Relaxed structures from a DFT study of the etch step (*O)3SiF + HF(g) + MeOH(g) → (*O)2SiF2 + *OH + CH3OH(g) (HF breaking the Si-O back bond, with MeOH as the proton's relay) on α-cristobalite SiO2(101) with 4.9 single silanols per nm²

They can include metastable forms, forms that only their symmetry keeps from distorting, and reference structures, such as a clean host or a free molecule. Many lattices were held, and may come from another functional. Learned potentials proposed many of the starting structures, and made any amorphous part.

A slab (1 C, 2 F, 20 H, 64 O and 32 Si atoms), relaxed in r2SCAN+rVV10 with the first 40 atoms held:
119
Lattice="12.8567 0 0 -2.0524 12.6918 0 0 0 25" pbc="T T F"
H 7.08 2.814 6
H 3.353 5.987 6
H -0.375 9.16 6
H 8.755 12.333 6
H 1.73 0.184 6.474
H 10.859 3.357 6.474
H 7.132 6.53 6.474
H 3.405 9.703 6.474
O 5.86 1.102 7.332
O 2.133 4.275 7.332
O 11.262 7.448 7.332
O 7.535 10.621 7.332
Si 6.589 2.542 7.355
Si 2.862 5.715 7.355
Si -0.866 8.888 7.355
Si 8.264 12.061 7.355
Si 2.254 0.295 7.843
O 9.267 0.518 7.774
Si 11.383 3.467 7.843
O 5.539 3.691 7.774
Si 7.656 6.64 7.843
O 1.812 6.864 7.774
Si 3.929 9.813 7.843
O 10.941 10.037 7.774
O 0 2.816 7.898
O 9.129 5.989 7.898
O 5.402 9.162 7.898
O 1.675 12.335 7.898
Si 5.232 0.017 8.345
O 2.383 1.84 8.29
Si 1.505 3.19 8.345
O 11.512 5.013 8.29
Si 10.634 6.363 8.345
O 7.785 8.186 8.29
Si 6.907 9.536 8.345
O 4.058 11.358 8.29
O 7.806 2.577 8.414
O 4.078 5.75 8.414
O 0.351 8.923 8.414
O 9.481 12.096 8.414
Si 10.778 11.238 8.847
Si 9.11 1.719 8.85
O 10.407 2.679 8.865
Si 5.378 4.893 8.851
O 6.68 5.848 8.868
Si 1.648 8.065 8.851
O 2.954 9.018 8.868
O -0.772 12.19 8.866
O 5.251 0.628 9.842
O 1.546 3.856 9.808
O 10.647 7.01 9.823
O 6.928 10.159 9.834
O 8.951 1.126 10.345
O 1.432 7.49 10.345
O 10.553 10.659 10.334
O 5.189 4.319 10.354
O 0.162 2.13 11.202
Si 4.642 0.401 11.321
Si 0.897 3.571 11.251
O 9.213 5.363 11.264
Si 10.009 6.774 11.284
O 5.488 8.527 11.311
Si 6.311 9.924 11.302
O 1.821 11.67 11.347
O -0.154 4.743 11.602
O 9.005 7.981 11.649
O 3.64 1.62 11.664
O 5.302 11.139 11.655
Si -1.744 10.845 11.84
Si 9.484 1.364 11.859
Si 5.706 4.519 11.873
Si 1.947 7.646 11.871
O 3.427 7.017 12.024
O -0.285 10.165 11.963
O 10.953 0.744 12.097
O 7.169 3.883 12.096
O 9.587 2.935 12.197
O -1.573 12.405 12.224
Si 12.507 1.094 12.348
O 5.818 6.076 12.292
O 2.078 9.199 12.313
O 5.838 0.44 12.412
O 2.071 3.612 12.357
Si 8.713 4.281 12.365
O 11.197 6.766 12.38
Si 4.947 7.433 12.378
O 7.479 9.938 12.413
Si 1.223 10.575 12.378
Si -0.367 5.871 12.749
O 8.445 0.603 12.837
Si 3.372 2.757 12.79
O 0.928 6.841 12.835
Si 8.82 9.111 12.805
O 10.092 10.105 12.844
Si 5.126 12.31 12.753
O 4.66 3.764 12.87
O -0.117 1.78 13.806
O 1.337 11.264 13.839
O 8.859 4.887 13.863
O 5.158 7.97 13.9
H 4.847 8.852 14.132
H 0.782 1.726 14.167
O 2.996 2.143 14.228
H 9.754 5.064 14.184
O -0.723 5.16 14.167
F 4.96 11.616 14.164
H -0.38 4.272 14.321
O 8.688 8.472 14.282
H 7.895 7.956 14.463
H 1.092 10.771 14.625
H 4.929 4.391 14.702
H 3.701 1.842 14.843
H 7.078 4.828 15.557
O 5.044 4.319 15.664
F 5.021 1.879 15.882
H 5.098 2.866 15.879
H 5.945 6.18 15.868
C 6.162 5.128 16.072
H 6.277 4.982 17.145

A slab (1 C, 2 F, 20 H, 64 O and 32 Si atoms), relaxed in r2SCAN+rVV10 with the first 40 atoms held:
119
Lattice="12.8567 0 0 -2.0524 12.6918 0 0 0 25" pbc="T T F"
H 7.08 2.814 6
H 3.353 5.987 6
H -0.375 9.16 6
H 8.755 12.333 6
H 1.73 0.184 6.474
H 10.859 3.357 6.474
H 7.132 6.53 6.474
H 3.405 9.703 6.474
O 5.86 1.102 7.332
O 2.133 4.275 7.332
O 11.262 7.448 7.332
O 7.535 10.621 7.332
Si 6.589 2.542 7.355
Si 2.862 5.715 7.355
Si -0.866 8.888 7.355
Si 8.264 12.061 7.355
Si 2.254 0.295 7.843
O 9.267 0.518 7.774
Si 11.383 3.467 7.843
O 5.539 3.691 7.774
Si 7.656 6.64 7.843
O 1.812 6.864 7.774
Si 3.929 9.813 7.843
O 10.941 10.037 7.774
O 0 2.816 7.898
O 9.129 5.989 7.898
O 5.402 9.162 7.898
O 1.675 12.335 7.898
Si 5.232 0.017 8.345
O 2.383 1.84 8.29
Si 1.505 3.19 8.345
O 11.512 5.013 8.29
Si 10.634 6.363 8.345
O 7.785 8.186 8.29
Si 6.907 9.536 8.345
O 4.058 11.358 8.29
O 7.806 2.577 8.414
O 4.078 5.75 8.414
O 0.351 8.923 8.414
O 9.481 12.096 8.414
Si 5.379 4.898 8.847
Si 1.643 8.062 8.849
Si 9.108 1.718 8.851
O 10.408 2.676 8.863
O 6.682 5.849 8.866
O 2.949 9.018 8.867
Si 10.777 11.238 8.851
O -0.768 12.189 8.866
O 1.541 3.825 9.822
O 10.654 6.996 9.828
O 6.97 10.149 9.833
O 5.255 0.607 9.876
O 8.906 1.125 10.328
O 5.186 4.336 10.35
O 1.388 7.461 10.322
O 10.563 10.676 10.346
O 0.081 2.108 11.182
Si 0.834 3.539 11.237
Si 4.606 0.396 11.331
O 9.213 5.336 11.262
Si 10.011 6.747 11.285
O 5.429 8.602 11.28
Si 6.338 9.949 11.299
O 1.877 11.644 11.41
O -0.21 4.718 11.568
O 9.006 7.951 11.646
O 5.498 11.275 11.641
O 3.65 1.618 11.737
Si 1.922 7.6 11.842
Si 9.375 1.327 11.866
Si 5.678 4.585 11.871
O 3.411 6.988 11.935
Si 11.093 10.864 11.864
O -0.284 10.244 11.996
O 10.857 0.709 12.083
O 7.124 3.915 12.122
O 9.519 2.904 12.208
Si 12.396 1.094 12.338
O 5.812 6.147 12.258
Si 4.899 7.485 12.334
O 2.039 9.148 12.279
O -1.647 12.425 12.274
O 1.986 3.568 12.374
Si 8.685 4.273 12.369
O 11.189 6.742 12.393
O 7.474 9.866 12.444
Si 1.235 10.536 12.432
O 5.823 0.483 12.531
Si -0.383 5.829 12.741
O 8.313 0.624 12.828
Si 3.338 2.82 12.804
O 4.61 3.82 12.829
O 0.929 6.775 12.815
Si 8.83 9.065 12.816
O 10.085 10.08 12.843
Si 5.114 12.105 12.999
H 5.744 1.174 13.295
F 4.014 10.867 13.42
O -0.263 1.835 13.782
O 5.011 8.062 13.846
O 8.835 4.883 13.867
H 4.658 8.953 13.975
O 1.278 11.098 13.952
O -0.713 5.085 14.148
H 0.59 1.695 14.215
H -0.472 4.152 14.218
H 9.728 5.091 14.174
O 3.032 2.226 14.278
O 8.735 8.417 14.291
H 2.157 11.033 14.343
H 7.965 7.873 14.482
F 5.315 12.229 14.632
O 5.752 1.646 14.787
H 3.798 1.897 14.771
H 7.573 2.677 14.848
H 6.091 3.67 14.831
H 6.193 0.848 15.131
C 6.556 2.773 15.229
H 6.557 2.805 16.32

A slab (1 C, 2 F, 20 H, 64 O and 32 Si atoms), relaxed in r2SCAN+rVV10 with the first 40 atoms held:
119
Lattice="12.8567 0 0 -2.0524 12.6918 0 0 0 25" pbc="T T F"
H 7.08 2.814 6
H 3.353 5.987 6
H -0.375 9.16 6
H 8.755 12.333 6
H 1.73 0.184 6.474
H 10.859 3.357 6.474
H 7.132 6.53 6.474
H 3.405 9.703 6.474
O 5.86 1.102 7.332
O 2.133 4.275 7.332
O 11.262 7.448 7.332
O 7.535 10.621 7.332
Si 6.589 2.542 7.355
Si 2.862 5.715 7.355
Si -0.866 8.888 7.355
Si 8.264 12.061 7.355
Si 2.254 0.295 7.843
O 9.267 0.518 7.774
Si 11.383 3.467 7.843
O 5.539 3.691 7.774
Si 7.656 6.64 7.843
O 1.812 6.864 7.774
Si 3.929 9.813 7.843
O 10.941 10.037 7.774
O 0 2.816 7.898
O 9.129 5.989 7.898
O 5.402 9.162 7.898
O 1.675 12.335 7.898
Si 5.232 0.017 8.345
O 2.383 1.84 8.29
Si 1.505 3.19 8.345
O 11.512 5.013 8.29
Si 10.634 6.363 8.345
O 7.785 8.186 8.29
Si 6.907 9.536 8.345
O 4.058 11.358 8.29
O 7.806 2.577 8.414
O 4.078 5.75 8.414
O 0.351 8.923 8.414
O 9.481 12.096 8.414
Si 5.38 4.894 8.845
Si 1.649 8.066 8.848
Si 10.782 11.239 8.848
Si 9.103 1.713 8.864
O 10.408 2.67 8.867
O 6.681 5.852 8.867
O 2.955 9.019 8.869
O -0.771 12.193 8.867
O 5.235 0.672 9.815
O 1.567 3.836 9.818
O 10.695 6.985 9.831
O 6.853 10.205 9.82
O 5.202 4.306 10.338
O 1.435 7.49 10.341
O 10.592 10.657 10.34
O 8.92 1.135 10.372
O 0.209 2.074 11.196
O 9.354 5.239 11.248
Si 4.706 0.483 11.323
Si 0.922 3.525 11.257
Si 10.11 6.671 11.299
O 5.668 8.413 11.305
Si 6.441 9.831 11.33
O 2.119 11.652 11.456
O -0.137 4.685 11.614
O 3.525 1.544 11.674
O 9.074 7.82 11.714
Si 2.017 7.615 11.843
O -0.111 10.247 11.842
Si -1.623 10.807 11.821
Si 9.502 1.312 11.874
Si 5.746 4.454 11.852
O 3.502 6.982 11.918
O 10.98 0.677 11.991
O 7.221 3.825 12.03
O 5.468 10.944 12.035
O 7.758 9.901 12.243
O 5.972 0.793 12.279
Si 12.516 1.038 12.321
O 9.614 2.861 12.296
O 5.873 5.997 12.309
Si 5.013 7.355 12.348
O 2.186 9.156 12.314
O -1.552 12.357 12.276
O 2.069 3.589 12.394
Si 8.752 4.225 12.359
O 11.292 6.706 12.402
Si 1.373 10.56 12.387
Si 3.376 2.73 12.781
O 4.708 3.656 12.802
Si -0.268 5.817 12.769
O 1.031 6.784 12.82
Si 8.993 9.025 12.796
O 10.33 9.928 12.826
O 8.563 0.55 12.961
H 5.873 1.293 13.11
Si 5.816 11.848 13.32
O -0.19 1.749 13.784
O 8.816 4.882 13.842
O 5.14 7.934 13.866
O 1.278 11.084 13.921
H 0.647 1.596 14.241
O -0.564 5.116 14.204
H 9.677 5.16 14.176
H 4.503 8.594 14.151
F 4.513 11.955 14.248
O 3.103 2.142 14.266
H -0.331 4.183 14.286
O 8.764 8.497 14.303
H 2.086 11.42 14.318
F 6.758 11.114 14.356
H 7.904 8.12 14.514
H 3.916 1.949 14.766
O 5.77 1.777 14.912
H 6.172 3.778 14.948
H 7.621 2.753 14.992
H 6.146 0.949 15.233
C 6.6 2.867 15.361
H 6.599 2.925 16.452

A slab (1 C, 2 F, 20 H, 64 O and 32 Si atoms), relaxed in r2SCAN+rVV10 with the first 40 atoms held:
119
Lattice="12.8567 0 0 -2.0524 12.6918 0 0 0 25" pbc="T T F"
H 7.08 2.814 6
H 3.353 5.987 6
H -0.375 9.16 6
H 8.755 12.333 6
H 1.73 0.184 6.474
H 10.859 3.357 6.474
H 7.132 6.53 6.474
H 3.405 9.703 6.474
O 5.86 1.102 7.332
O 2.133 4.275 7.332
O 11.262 7.448 7.332
O 7.535 10.621 7.332
Si 6.589 2.542 7.355
Si 2.862 5.715 7.355
Si -0.866 8.888 7.355
Si 8.264 12.061 7.355
Si 2.254 0.295 7.843
O 9.267 0.518 7.774
Si 11.383 3.467 7.843
O 5.539 3.691 7.774
Si 7.656 6.64 7.843
O 1.812 6.864 7.774
Si 3.929 9.813 7.843
O 10.941 10.037 7.774
O 0 2.816 7.898
O 9.129 5.989 7.898
O 5.402 9.162 7.898
O 1.675 12.335 7.898
Si 5.232 0.017 8.345
O 2.383 1.84 8.29
Si 1.505 3.19 8.345
O 11.512 5.013 8.29
Si 10.634 6.363 8.345
O 7.785 8.186 8.29
Si 6.907 9.536 8.345
O 4.058 11.358 8.29
O 7.806 2.577 8.414
O 4.078 5.75 8.414
O 0.351 8.923 8.414
O 9.481 12.096 8.414
Si 1.652 8.067 8.85
Si 10.776 11.234 8.847
Si 9.111 1.726 8.85
O 10.413 2.678 8.866
Si 5.372 4.89 8.851
O 6.68 5.841 8.867
O 2.953 9.026 8.865
O -0.775 12.19 8.869
O 5.276 0.637 9.834
O 1.506 3.831 9.826
O 10.694 6.987 9.83
O 6.911 10.171 9.832
O 5.128 4.296 10.332
O 1.468 7.498 10.345
O 10.537 10.626 10.323
O 8.965 1.184 10.369
O 9.216 5.316 11.202
O 1.745 11.679 11.249
Si 4.607 0.388 11.275
O 0.142 2.157 11.305
Si 0.888 3.603 11.296
Si 10.028 6.718 11.273
O 5.539 8.479 11.295
Si 6.303 9.902 11.302
O 3.595 1.597 11.606
O 9.006 7.93 11.588
O -0.139 4.781 11.674
O 5.283 11.103 11.684
Si 5.676 4.473 11.846
Si 11.075 10.796 11.838
Si 9.439 1.404 11.901
Si 1.973 7.688 11.872
O 7.15 3.827 11.957
O -0.306 10.161 11.979
O 3.44 7.055 12.074
O 10.902 0.776 12.191
O 5.816 6.03 12.236
O -1.645 12.366 12.199
Si 8.644 4.31 12.34
O 2.096 9.254 12.28
Si 1.209 10.597 12.327
O 5.764 0.383 12.411
Si 12.476 1.065 12.374
O 9.537 2.952 12.353
O 2.089 3.627 12.376
O 11.155 6.712 12.43
Si 4.982 7.408 12.389
O 7.496 9.939 12.392
Si 3.374 2.728 12.747
O 8.375 0.611 12.825
O 4.677 3.678 12.847
Si -0.338 5.919 12.83
O 0.917 6.939 12.822
Si 8.788 9.032 12.754
O 10.067 10.029 12.843
Si 5.076 12.288 12.754
O 8.694 5.094 13.755
O 1.334 11.335 13.78
O -0.105 1.621 13.895
O 5.122 8.01 13.884
H 0.823 1.799 14.131
O 2.969 1.992 14.148
H 8.678 7.348 14.213
H 6.012 8.15 14.231
O 8.461 8.29 14.161
F 4.923 11.683 14.204
H 3.363 1.126 14.313
O -0.402 5.298 14.304
H 9.221 4.719 14.494
H 1.509 10.776 14.541
H 11.636 4.998 14.733
H 9.2 1.408 15.132
H 11.69 1.881 15.129
H 10.382 0.124 15.496
F 10.325 4.272 15.605
H 10.641 3.256 15.747
C 9.985 1.087 15.821
O 11.052 2.054 15.868
H 9.582 0.995 16.828

A slab (1 C, 2 F, 20 H, 64 O and 32 Si atoms), relaxed in r2SCAN+rVV10 with the first 40 atoms held:
119
Lattice="12.8567 0 0 -2.0524 12.6918 0 0 0 25" pbc="T T F"
H 7.08 2.814 6
H 3.353 5.987 6
H -0.375 9.16 6
H 8.755 12.333 6
H 1.73 0.184 6.474
H 10.859 3.357 6.474
H 7.132 6.53 6.474
H 3.405 9.703 6.474
O 5.86 1.102 7.332
O 2.133 4.275 7.332
O 11.262 7.448 7.332
O 7.535 10.621 7.332
Si 6.589 2.542 7.355
Si 2.862 5.715 7.355
Si -0.866 8.888 7.355
Si 8.264 12.061 7.355
Si 2.254 0.295 7.843
O 9.267 0.518 7.774
Si 11.383 3.467 7.843
O 5.539 3.691 7.774
Si 7.656 6.64 7.843
O 1.812 6.864 7.774
Si 3.929 9.813 7.843
O 10.941 10.037 7.774
O 0 2.816 7.898
O 9.129 5.989 7.898
O 5.402 9.162 7.898
O 1.675 12.335 7.898
Si 5.232 0.017 8.345
O 2.383 1.84 8.29
Si 1.505 3.19 8.345
O 11.512 5.013 8.29
Si 10.634 6.363 8.345
O 7.785 8.186 8.29
Si 6.907 9.536 8.345
O 4.058 11.358 8.29
O 7.806 2.577 8.414
O 4.078 5.75 8.414
O 0.351 8.923 8.414
O 9.481 12.096 8.414
Si 9.111 1.726 8.85
Si 1.652 8.067 8.849
Si 10.776 11.234 8.847
O 10.413 2.678 8.865
Si 5.372 4.89 8.851
O 6.68 5.841 8.867
O 2.953 9.025 8.865
O -0.775 12.19 8.869
O 5.278 0.635 9.835
O 1.505 3.829 9.827
O 10.695 6.987 9.83
O 6.912 10.17 9.833
O 5.128 4.297 10.333
O 1.467 7.497 10.344
O 10.536 10.626 10.323
O 8.963 1.184 10.368
O 9.221 5.311 11.2
Si 4.609 0.386 11.277
O 0.147 2.153 11.309
Si 0.89 3.6 11.298
Si 10.029 6.715 11.272
O 5.538 8.476 11.292
Si 6.304 9.899 11.302
O 1.744 11.679 11.25
O 3.599 1.597 11.605
O 9.004 7.924 11.588
O -0.138 4.777 11.675
O 5.283 11.099 11.686
Si 5.677 4.474 11.847
Si 11.074 10.793 11.838
Si 9.44 1.401 11.899
Si 1.972 7.687 11.871
O 7.151 3.829 11.957
O -0.307 10.157 11.976
O 3.439 7.053 12.07
O 10.903 0.772 12.186
O 5.816 6.031 12.239
O -1.645 12.362 12.204
Si 8.646 4.308 12.339
O 2.095 9.253 12.277
Si 1.207 10.596 12.326
O 5.765 0.378 12.414
Si 12.475 1.062 12.376
O 9.537 2.949 12.355
O 2.092 3.627 12.377
O 11.156 6.709 12.429
Si 4.979 7.408 12.388
O 7.494 9.931 12.394
Si 3.377 2.727 12.747
O 8.376 0.608 12.823
O 4.679 3.677 12.848
Si -0.337 5.917 12.829
O 0.917 6.937 12.821
Si 8.788 9.025 12.755
O 10.066 10.024 12.841
Si 5.077 12.284 12.755
O 8.698 5.094 13.753
O 1.332 11.334 13.779
O -0.115 1.617 13.899
O 5.113 8.015 13.881
H 0.812 1.8 14.137
O 2.972 1.99 14.148
H 8.671 7.337 14.205
H 6.001 8.161 14.231
O 8.467 8.283 14.162
F 4.929 11.681 14.206
H 3.365 1.123 14.312
O -0.4 5.297 14.304
H 9.224 4.723 14.494
H 1.483 10.774 14.545
H 11.638 5.002 14.737
H 9.224 1.385 15.086
H 11.675 1.88 15.135
H 10.365 0.119 15.614
F 10.327 4.284 15.614
C 9.964 1.108 15.84
H 10.641 3.268 15.756
O 11.044 2.063 15.877
H 9.505 1.1 16.826

A slab (1 C, 2 F, 20 H, 64 O and 32 Si atoms), relaxed in r2SCAN+rVV10 with the first 40 atoms held:
119
Lattice="12.8567 0 0 -2.0524 12.6918 0 0 0 25" pbc="T T F"
H 7.08 2.814 6
H 3.353 5.987 6
H -0.375 9.16 6
H 8.755 12.333 6
H 1.73 0.184 6.474
H 10.859 3.357 6.474
H 7.132 6.53 6.474
H 3.405 9.703 6.474
O 5.86 1.102 7.332
O 2.133 4.275 7.332
O 11.262 7.448 7.332
O 7.535 10.621 7.332
Si 6.589 2.542 7.355
Si 2.862 5.715 7.355
Si -0.866 8.888 7.355
Si 8.264 12.061 7.355
Si 2.254 0.295 7.843
O 9.267 0.518 7.774
Si 11.383 3.467 7.843
O 5.539 3.691 7.774
Si 7.656 6.64 7.843
O 1.812 6.864 7.774
Si 3.929 9.813 7.843
O 10.941 10.037 7.774
O 0 2.816 7.898
O 9.129 5.989 7.898
O 5.402 9.162 7.898
O 1.675 12.335 7.898
Si 5.232 0.017 8.345
O 2.383 1.84 8.29
Si 1.505 3.19 8.345
O 11.512 5.013 8.29
Si 10.634 6.363 8.345
O 7.785 8.186 8.29
Si 6.907 9.536 8.345
O 4.058 11.358 8.29
O 7.806 2.577 8.414
O 4.078 5.75 8.414
O 0.351 8.923 8.414
O 9.481 12.096 8.414
Si 9.111 1.722 8.842
O 10.408 2.682 8.866
Si 5.38 4.891 8.855
O 6.68 5.85 8.865
Si 1.649 8.064 8.857
O 2.954 9.02 8.865
Si 10.778 11.237 8.851
O -0.773 12.19 8.867
O 5.225 0.642 9.839
O 1.53 3.864 9.804
O 10.654 7.008 9.822
O 6.908 10.167 9.832
O 8.951 1.135 10.339
O 10.547 10.665 10.341
O 5.235 4.288 10.352
O 1.451 7.491 10.354
O 0.136 2.166 11.22
Si 0.867 3.61 11.245
O 9.126 5.408 11.238
Si 4.594 0.426 11.309
Si 9.967 6.797 11.259
O 5.462 8.555 11.323
Si 6.269 9.954 11.296
O 1.798 11.688 11.365
O -0.191 4.785 11.578
O 8.982 8.026 11.589
O 5.28 11.194 11.631
O 3.582 1.633 11.666
Si 9.47 1.406 11.847
Si 5.68 4.533 11.892
Si 1.929 7.686 11.893
Si 11.082 10.862 11.859
O -0.318 10.198 12.006
O 10.925 0.788 12.133
O 3.399 7.055 12.106
O 9.568 2.982 12.171
O 7.145 3.905 12.234
O 5.799 6.104 12.214
O -1.621 12.427 12.227
O 2.042 3.68 12.35
O 2.047 9.242 12.296
O 5.801 0.487 12.4
Si 12.488 1.126 12.367
Si 8.704 4.33 12.373
O 11.122 6.771 12.393
Si 4.931 7.46 12.406
O 7.445 10 12.403
Si 1.189 10.608 12.425
Si -0.409 5.905 12.732
Si 5.096 12.357 12.728
O 8.398 0.68 12.82
Si 3.325 2.794 12.777
O 0.87 6.885 12.827
Si 8.761 9.13 12.759
O 10.039 10.115 12.847
O 4.639 3.746 12.85
O -0.125 1.807 13.824
O 8.983 4.948 13.854
O 5.071 8.031 13.911
O 1.165 11.2 13.92
H 6.643 2.486 14.008
H 9.917 4.964 14.124
O -0.783 5.172 14.141
H 0.791 1.786 14.151
O 2.889 2.177 14.206
H 5.955 8.229 14.244
O 8.416 8.406 14.172
F 4.941 11.719 14.162
H -0.352 4.332 14.336
H 1.896 11.687 14.323
H 8.83 7.559 14.365
H 3.479 1.547 14.665
O 6.48 2.136 14.895
H 5.486 1.125 15.083
F 4.702 0.524 15.242
H 8.422 1.452 15.272
C 7.684 2.143 15.684
H 8.089 3.155 15.722
H 7.397 1.822 16.684

A slab (1 C, 2 F, 20 H, 64 O and 32 Si atoms), relaxed in r2SCAN+rVV10 with the first 40 atoms held:
119
Lattice="12.8567 0 0 -2.0524 12.6918 0 0 0 25" pbc="T T F"
H 7.08 2.814 6
H 3.353 5.987 6
H -0.375 9.16 6
H 8.755 12.333 6
H 1.73 0.184 6.474
H 10.859 3.357 6.474
H 7.132 6.53 6.474
H 3.405 9.703 6.474
O 5.86 1.102 7.332
O 2.133 4.275 7.332
O 11.262 7.448 7.332
O 7.535 10.621 7.332
Si 6.589 2.542 7.355
Si 2.862 5.715 7.355
Si -0.866 8.888 7.355
Si 8.264 12.061 7.355
Si 2.254 0.295 7.843
O 9.267 0.518 7.774
Si 11.383 3.467 7.843
O 5.539 3.691 7.774
Si 7.656 6.64 7.843
O 1.812 6.864 7.774
Si 3.929 9.813 7.843
O 10.941 10.037 7.774
O 0 2.816 7.898
O 9.129 5.989 7.898
O 5.402 9.162 7.898
O 1.675 12.335 7.898
Si 5.232 0.017 8.345
O 2.383 1.84 8.29
Si 1.505 3.19 8.345
O 11.512 5.013 8.29
Si 10.634 6.363 8.345
O 7.785 8.186 8.29
Si 6.907 9.536 8.345
O 4.058 11.358 8.29
O 7.806 2.577 8.414
O 4.078 5.75 8.414
O 0.351 8.923 8.414
O 9.481 12.096 8.414
Si 9.108 1.721 8.846
Si 5.376 4.893 8.848
Si 10.778 11.238 8.85
O 10.408 2.679 8.867
O 6.682 5.845 8.868
Si 1.649 8.066 8.855
O 2.955 9.018 8.866
O -0.772 12.19 8.866
O 5.264 0.639 9.835
O 1.55 3.83 9.824
O 10.647 6.986 9.833
O 6.925 10.163 9.832
O 8.932 1.137 10.342
O 5.166 4.308 10.338
O 10.554 10.667 10.341
O 1.442 7.505 10.356
O 0.169 2.096 11.214
Si 4.643 0.35 11.293
Si 0.92 3.531 11.276
O 9.262 5.322 11.32
Si 10.039 6.746 11.307
O 5.551 8.456 11.284
Si 6.325 9.878 11.299
O 1.853 11.604 11.279
O -0.123 4.703 11.647
O 3.59 1.514 11.668
O 9.022 7.941 11.673
O 5.277 11.055 11.681
Si -1.731 10.819 11.848
Si 9.477 1.328 11.854
Si 5.697 4.471 11.855
Si 1.969 7.645 11.883
O -0.263 10.162 11.942
O 10.947 0.701 12.05
O 7.169 3.821 12.012
O 3.451 7.018 12.015
Si 12.491 1.06 12.344
O 9.575 2.886 12.266
O 5.832 6.021 12.285
O -1.572 12.378 12.267
O 5.835 0.391 12.394
O 2.091 3.532 12.391
Si 8.688 4.231 12.364
O 11.235 6.746 12.391
Si 4.981 7.389 12.369
O 2.09 9.189 12.357
O 7.504 9.929 12.395
Si 1.242 10.567 12.375
Si 5.117 12.252 12.745
O 8.448 0.532 12.815
Si 3.409 2.676 12.786
O 4.69 3.666 12.827
Si -0.332 5.852 12.776
O 0.965 6.817 12.839
Si 8.827 9.086 12.812
O 10.116 10.058 12.846
O -0.197 1.751 13.812
O 8.686 4.811 13.891
O 5.216 7.957 13.875
O 1.358 11.187 13.863
H 1.205 12.125 14.025
H 0.664 1.641 14.236
O 3.187 1.941 14.213
H 6.629 2.158 14.178
O -0.686 5.17 14.206
H 4.699 8.71 14.18
F 4.942 11.63 14.187
H 9.522 5.12 14.265
O 8.64 8.451 14.286
H -0.339 4.288 14.379
H 7.749 8.164 14.516
H 3.531 2.451 14.983
H 7.178 4.306 15.073
H 8.098 2.217 15.197
C 7.015 2.35 15.183
O 6.669 3.677 15.611
H 5.22 3.727 15.794
H 6.556 1.657 15.887
F 4.252 3.593 15.961

A slab (2 F, 16 H, 63 O and 32 Si atoms), relaxed in r2SCAN+rVV10 with the first 40 atoms held:
113
Lattice="12.8567 0 0 -2.0524 12.6918 0 0 0 25" pbc="T T F"
H 7.08 2.814 6
H 3.353 5.987 6
H -0.375 9.16 6
H 8.755 12.333 6
H 1.73 0.184 6.474
H 10.859 3.357 6.474
H 7.132 6.53 6.474
H 3.405 9.703 6.474
O 5.86 1.102 7.332
O 2.133 4.275 7.332
O 11.262 7.448 7.332
O 7.535 10.621 7.332
Si 6.589 2.542 7.355
Si 2.862 5.715 7.355
Si -0.866 8.888 7.355
Si 8.264 12.061 7.355
Si 2.254 0.295 7.843
O 9.267 0.518 7.774
Si 11.383 3.467 7.843
O 5.539 3.691 7.774
Si 7.656 6.64 7.843
O 1.812 6.864 7.774
Si 3.929 9.813 7.843
O 10.941 10.037 7.774
O 0 2.816 7.898
O 9.129 5.989 7.898
O 5.402 9.162 7.898
O 1.675 12.335 7.898
Si 5.232 0.017 8.345
O 2.383 1.84 8.29
Si 1.505 3.19 8.345
O 11.512 5.013 8.29
Si 10.634 6.363 8.345
O 7.785 8.186 8.29
Si 6.907 9.536 8.345
O 4.058 11.358 8.29
O 7.806 2.577 8.414
O 4.078 5.75 8.414
O 0.351 8.923 8.414
O 9.481 12.096 8.414
Si 9.106 1.72 8.851
O 10.408 2.672 8.868
Si 5.379 4.893 8.851
O 6.679 5.85 8.862
Si 1.65 8.065 8.854
O 2.952 9.023 8.864
Si 10.779 11.237 8.852
O -0.772 12.191 8.864
O 1.521 3.854 9.812
O 10.651 7.038 9.81
O 6.957 10.149 9.828
O 5.272 0.619 9.851
O 5.204 4.296 10.34
O 10.565 10.672 10.347
O 8.904 1.125 10.351
O 1.448 7.5 10.353
H 5.377 11.971 10.761
O 0.025 2.235 11.227
Si 0.819 3.646 11.245
O 9.065 5.51 11.219
Si 9.936 6.874 11.242
Si 4.561 0.503 11.298
Si 6.226 10.01 11.265
O 5.412 8.618 11.365
O 5.195 11.26 11.388
O 1.727 11.786 11.38
O 3.526 1.732 11.512
O -0.195 4.867 11.544
O 8.973 8.13 11.551
Si 9.401 1.489 11.862
Si 5.658 4.567 11.874
Si 1.907 7.719 11.894
Si 11.043 10.922 11.875
O 9.566 3.081 12.054
O 3.369 7.095 12.141
O -0.348 10.289 12.096
O 10.836 0.832 12.172
O 7.125 3.95 12.166
O 5.769 6.143 12.179
O -1.686 12.498 12.205
Si 8.668 4.398 12.333
O 2.012 9.287 12.272
O 5.677 0.673 12.45
Si 12.399 1.183 12.371
O 1.968 3.676 12.385
O 11.089 6.834 12.379
Si 4.91 7.493 12.426
O 7.378 10.075 12.399
Si 1.191 10.666 12.419
Si 3.306 2.823 12.702
Si -0.444 5.964 12.714
Si 8.701 9.207 12.738
O 4.584 3.807 12.817
O 0.829 6.954 12.834
O 8.317 0.879 12.882
O 9.979 10.197 12.854
Si 6.882 0.522 13.487
O -0.189 1.848 13.833
O 8.947 4.995 13.818
O 5.06 8.02 13.945
O 1.391 11.314 13.899
O 2.954 2.094 14.114
H 9.869 4.976 14.117
O -0.812 5.211 14.112
O 8.359 8.446 14.132
H 0.723 1.79 14.157
F 4.848 11.795 14.161
H -0.39 4.363 14.295
H 8.766 7.589 14.303
H 5.943 8.256 14.256
H 3.58 1.463 14.483
H 1.589 10.717 14.625
F 6.57 1.535 14.658
